Relaxed surfaces of Hg3PbSn2Na2K4 (Cmcm)

Miller indices refer to the conventional cell with roughly a = 15.4 Å, b = 8.9 Å, c = 11.3 Å. A slab's termination, or an adsorbate's site, needn't be the most stable one. Unless it was free, the lattice is the bulk crystal's, which may come from another functional.

A (001) slab (6 Hg, 8 K, 4 Na, 2 Pb and 4 Sn atoms), relaxed in r2SCAN+rVV10:
24
Lattice="8.883 0 0 4.4403 7.6935 0 0 0 25.1661" pbc="T T F"
K 2.977 5.14 7.722
K 7.383 7.684 7.722
Na 7.391 2.585 8.173
Sn 5.933 0.039 9.701
Hg 8.819 0.111 9.743
Hg 4.437 2.517 9.73
Sn 10.324 2.574 9.701
Hg 8.926 5.109 9.73
Pb 5.931 5.111 9.753
Na 7.338 2.676 11.439
K 3.031 5.134 11.646
K 7.362 7.635 11.646
K 5.962 0.058 13.52
K 10.293 2.559 13.52
Na 5.985 5.018 13.727
Hg 4.398 2.584 15.436
Pb 7.392 2.582 15.413
Hg 8.887 5.177 15.436
Hg 4.504 7.583 15.423
Sn 2.999 5.119 15.465
Sn 7.391 7.655 15.465
Na 5.933 5.109 16.993
K 5.94 0.009 17.444
K 10.346 2.553 17.444

A (100) slab (12 Hg, 16 K, 8 Na, 4 Pb and 8 Sn atoms), relaxed in r2SCAN+rVV10:
48
Lattice="8.8841 0 0 0 11.4791 0 0 0 28.4548" pbc="T T F"
K 2.596 0.772 7.464
K 2.596 4.967 7.464
K 6.289 6.512 7.464
K 6.289 10.707 7.464
Sn 5.675 2.87 7.775
Sn 3.209 8.609 7.775
Hg 8.401 2.87 8.129
Hg 0.483 8.609 8.129
Pb 1.498 2.87 10.276
Pb 7.386 8.609 10.276
Hg 4.64 2.87 10.383
Hg 4.244 8.609 10.383
Na 7.41 1.136 10.466
Na 7.41 4.604 10.466
Na 1.474 6.875 10.466
Na 1.474 10.343 10.466
K 2.927 0.945 12.857
Hg 8.814 2.87 12.893
K 2.927 4.795 12.857
K 5.957 6.684 12.857
Hg 0.07 8.609 12.893
K 5.957 10.535 12.857
Sn 5.908 2.87 12.979
Sn 2.976 8.609 12.979
Sn 1.466 2.87 15.475
Sn 7.418 8.609 15.475
K 7.369 0.945 15.598
Hg 4.372 2.87 15.562
K 7.369 4.795 15.598
K 1.515 6.684 15.598
Hg 4.513 8.609 15.562
K 1.515 10.535 15.598
Na 2.968 1.136 17.989
Na 2.968 4.604 17.989
Na 5.916 6.875 17.989
Na 5.916 10.343 17.989
Hg 0.198 2.87 18.072
Hg 8.687 8.609 18.072
Pb 5.94 2.87 18.178
Pb 2.944 8.609 18.178
Hg 3.959 2.87 20.326
Hg 4.925 8.609 20.326
Sn 1.233 2.87 20.68
Sn 7.651 8.609 20.68
K 7.038 0.772 20.991
K 7.038 4.967 20.991
K 1.847 6.512 20.991
K 1.847 10.707 20.991
